Relaxed surfaces of PtNi5N2 (Cmmm)

Miller indices refer to the conventional cell with roughly a = 3.8 Å, b = 11.5 Å, c = 3.8 Å. A slab's termination, or an adsorbate's site, needn't be the most stable one. Unless it was free, the lattice is the bulk crystal's, which may come from another functional.

A (010) slab (4 N, 10 Ni and 2 Pt atoms, net moment 5.6 μB), relaxed in r2SCAN:
16
Lattice="3.697 0 0 0 3.8128 0 0 0 23.8702" pbc="T T F"
N 1.849 1.906 7.066
Ni 1.849 0 7.217
Ni 0 1.906 7.221
Ni 1.849 1.906 9.015
Pt 0 0 9.096
N 1.849 1.906 10.874
Ni 1.849 0 10.977
Ni 0 1.906 11.008
Ni 0 0 12.863
Ni 1.849 1.906 12.893
N 1.849 0 12.996
Pt 0 1.906 14.775
Ni 1.849 0 14.855
Ni 0 0 16.65
Ni 1.849 1.906 16.653
N 1.849 0 16.805
